Relaxed structures: Fm-3m PtSn2(110) on I4/mcm CuAl2(211)

4 cells of PtSn2(110) on 3 of CuAl2(211), with [1-1-2] along [01-1]; the film is strained by −3.0% and −3.6% in the plane and +4.1% along its normal. The learned potential PET-MAD placed the film on the substrate, for up to three pairs of terminations. DFT then relaxed up to 6 Å on each side of the interface, with the rest of the substrate held and the rest of the film rigid, and the same atoms of each slab alone.

The interface (60 Al, 30 Cu, 24 Pt and 48 Sn atoms), relaxed in r2SCAN+rVV10:
162
Lattice="-1.3279 7.5546 0 -14.5982 0 0 0 0 38.4" pbc="T T F"
Cu -12.676 7.14 7.044
Cu -7.81 7.14 7.044
Cu -2.944 7.14 7.044
Al -13.785 3.017 7.415
Al -8.919 3.017 7.415
Al -4.053 3.017 7.415
Al -13.817 0.107 7.496
Al -8.95 0.107 7.496
Al -4.085 0.107 7.496
Al -11.629 5.007 7.604
Al -6.763 5.007 7.604
Al -1.897 5.007 7.604
Al -11.376 1.858 7.82
Al -6.51 1.858 7.82
Al -1.644 1.858 7.82
Cu -14.059 5.418 8.046
Cu -9.193 5.418 8.046
Cu -4.327 5.418 8.046
Cu -10.404 3.693 9.315
Cu -5.538 3.693 9.315
Cu -0.672 3.693 9.315
Al -12.885 7.131 9.538
Al -8.019 7.131 9.538
Al -3.153 7.131 9.538
Al -14.054 1.485 9.839
Al -9.188 1.485 9.839
Al -4.322 1.485 9.839
Al -12.857 4.081 9.958
Al -7.991 4.081 9.958
Al -3.125 4.081 9.958
Al -15.372 6.038 10.211
Al -10.506 6.038 10.211
Al -5.64 6.038 10.211
Cu -11.61 1.936 10.443
Cu -6.744 1.936 10.443
Cu -1.878 1.936 10.443
Cu -12.814 0.215 11.629
Cu -7.948 0.215 11.629
Cu -3.082 0.215 11.629
Al -10.39 3.683 11.844
Al -5.523 3.683 11.844
Al -0.657 3.683 11.844
Al -12.903 5.612 12.136
Al -8.037 5.612 12.136
Al -3.171 5.612 12.136
Al -10.396 0.647 12.242
Al -5.53 0.647 12.242
Al -0.664 0.647 12.242
Al -12.916 2.579 12.516
Al -8.04 2.554 12.572
Al -3.166 2.574 12.565
Cu -5.621 6.031 12.728
Cu -15.344 6.032 12.775
Cu -10.459 6.061 12.776
Cu -11.664 4.338 13.872
Cu -6.85 4.292 13.874
Cu -1.918 4.314 13.984
Al -12.771 0.235 14.141
Al -3.052 0.236 14.12
Al -7.92 0.245 14.206
Al -4.389 4.631 14.437
Al -5.595 2.139 14.498
Al -10.383 2.222 14.454
Al -0.684 2.162 14.46
Al -14.074 4.773 14.589
Al -9.239 4.813 14.65
Al -6.903 6.704 14.829
Al -11.736 6.742 14.879
Al -2.029 6.686 14.867
Cu -12.856 2.575 15.017
Cu -7.987 2.579 15.218
Cu -3.098 2.575 15.158
Cu -14.048 0.836 16.245
Cu -4.327 0.839 16.215
Al -11.749 4.405 16.327
Al -6.817 4.429 16.328
Cu -9.161 0.867 16.434
Al -1.949 4.352 16.59
Al -4.473 6.229 16.573
Al -11.634 1.34 16.793
Al -6.658 1.288 17.046
Al -1.843 1.357 16.955
Al -14.26 6.175 16.994
Al -14.125 3.224 17.064
Al -4.527 3.245 17.089
Al -9.451 3.301 17.144
Al -9.285 6.136 17.084
Cu -11.892 6.685 17.323
Cu -2.192 6.683 17.3
Cu -6.84 6.617 17.358
Sn -13.398 1.132 19.232
Sn -4.149 0.12 19.337
Pt -5.465 2.536 19.345
Sn -12.158 3.82 19.283
Pt -1.484 0.63 19.439
Sn -8.145 1.913 19.402
Sn -2.73 3.052 19.354
Sn -6.806 4.925 19.374
Pt -9.444 4.315 19.474
Sn -1.434 5.75 19.53
Pt -13.392 6.28 19.517
Sn -10.71 6.729 19.588
Sn -11.452 0.102 21.827
Sn -6.068 1.124 21.76
Sn -0.793 1.948 21.769
Sn -10.101 3.001 21.803
Sn -4.805 3.85 21.764
Sn -14.021 4.877 21.811
Sn -8.747 5.717 21.829
Sn -3.457 6.789 21.798
Pt -8.742 0.605 21.876
Pt -12.748 2.488 21.858
Pt -2.128 4.358 21.852
Pt -6.106 6.259 21.851
Sn -4.134 0.081 24.188
Pt -1.456 0.591 24.189
Sn -13.379 1.101 24.189
Sn -8.115 1.969 24.188
Pt -5.438 2.48 24.189
Sn -2.762 2.99 24.189
Sn -12.097 3.858 24.188
Pt -9.419 4.368 24.189
Sn -6.743 4.878 24.189
Sn -1.48 5.747 24.188
Pt -13.401 6.257 24.189
Sn -10.725 6.767 24.189
Sn -11.433 0.081 26.565
Pt -8.755 0.591 26.566
Sn -6.079 1.101 26.566
Sn -0.816 1.969 26.565
Pt -12.737 2.48 26.566
Sn -10.061 2.99 26.566
Sn -4.798 3.858 26.565
Pt -2.12 4.368 26.566
Sn -14.043 4.878 26.566
Sn -8.779 5.747 26.565
Pt -6.101 6.257 26.566
Sn -3.426 6.767 26.566
Pt -1.457 0.593 28.849
Pt -5.438 2.482 28.849
Pt -9.42 4.37 28.849
Pt -13.401 6.259 28.849
Sn -4.124 0.106 28.944
Sn -13.388 1.081 28.948
Sn -8.106 1.994 28.944
Sn -2.772 2.97 28.948
Sn -12.087 3.883 28.944
Sn -6.753 4.859 28.948
Sn -1.47 5.772 28.944
Sn -10.735 6.747 28.948
Pt -8.755 0.597 31.12
Pt -12.737 2.486 31.12
Pt -2.12 4.375 31.12
Pt -6.102 6.263 31.12
Sn -11.445 0.062 31.385
Sn -6.066 1.132 31.382
Sn -0.829 1.95 31.385
Sn -10.047 3.021 31.382
Sn -4.81 3.839 31.385
Sn -14.029 4.909 31.382
Sn -8.792 5.728 31.385
Sn -3.412 6.798 31.382

The strained slab of Fm-3m PtSn2(110) alone (24 Pt and 48 Sn atoms), relaxed in r2SCAN+rVV10:
72
Lattice="-1.3279 7.5546 0 -14.5982 0 0 0 0 25.6" pbc="T T F"
Sn -13.416 1.12 6.791
Sn -8.118 1.886 6.791
Sn -2.799 3.009 6.791
Sn -12.099 3.774 6.791
Sn -6.78 4.898 6.791
Sn -1.483 5.663 6.791
Sn -10.762 6.787 6.791
Sn -5.464 7.551 6.791
Pt -1.477 0.559 7.073
Pt -5.458 2.447 7.073
Pt -9.44 4.336 7.073
Pt -13.421 6.225 7.073
Sn -11.425 0.07 9.231
Sn -6.126 1.047 9.231
Sn -0.809 1.959 9.231
Sn -10.108 2.936 9.231
Sn -4.79 3.847 9.231
Sn -14.089 4.824 9.231
Sn -8.772 5.736 9.231
Sn -3.472 6.713 9.231
Pt -8.776 0.558 9.316
Pt -12.757 2.447 9.316
Pt -2.141 4.336 9.316
Pt -6.122 6.224 9.316
Sn -4.154 0.048 11.612
Pt -1.476 0.559 11.613
Sn -13.399 1.069 11.613
Sn -8.135 1.937 11.612
Pt -5.457 2.447 11.613
Sn -2.782 2.957 11.613
Sn -12.117 3.826 11.612
Pt -9.439 4.336 11.613
Sn -6.763 4.846 11.613
Sn -1.5 5.714 11.612
Pt -13.421 6.225 11.613
Sn -10.745 6.735 11.613
Sn -11.453 0.048 13.988
Pt -8.775 0.559 13.989
Sn -6.099 1.069 13.989
Sn -0.836 1.937 13.988
Pt -12.757 2.447 13.989
Sn -10.081 2.957 13.989
Sn -4.817 3.826 13.988
Pt -2.14 4.336 13.989
Sn -14.062 4.846 13.989
Sn -8.799 5.714 13.988
Pt -6.121 6.225 13.989
Sn -3.446 6.735 13.989
Pt -1.477 0.561 16.273
Pt -5.458 2.45 16.273
Pt -9.44 4.338 16.273
Pt -13.421 6.227 16.273
Sn -4.144 0.073 16.368
Sn -13.408 1.049 16.371
Sn -8.126 1.962 16.368
Sn -2.792 2.938 16.371
Sn -12.107 3.851 16.368
Sn -6.773 4.826 16.371
Sn -1.491 5.739 16.368
Sn -10.755 6.715 16.371
Pt -8.775 0.565 18.544
Pt -12.757 2.454 18.544
Pt -2.14 4.342 18.544
Pt -6.122 6.231 18.544
Sn -11.465 0.029 18.809
Sn -6.086 1.099 18.805
Sn -0.849 1.918 18.809
Sn -10.068 2.988 18.805
Sn -4.83 3.807 18.809
Sn -14.049 4.877 18.805
Sn -8.812 5.695 18.809
Sn -3.432 6.765 18.805
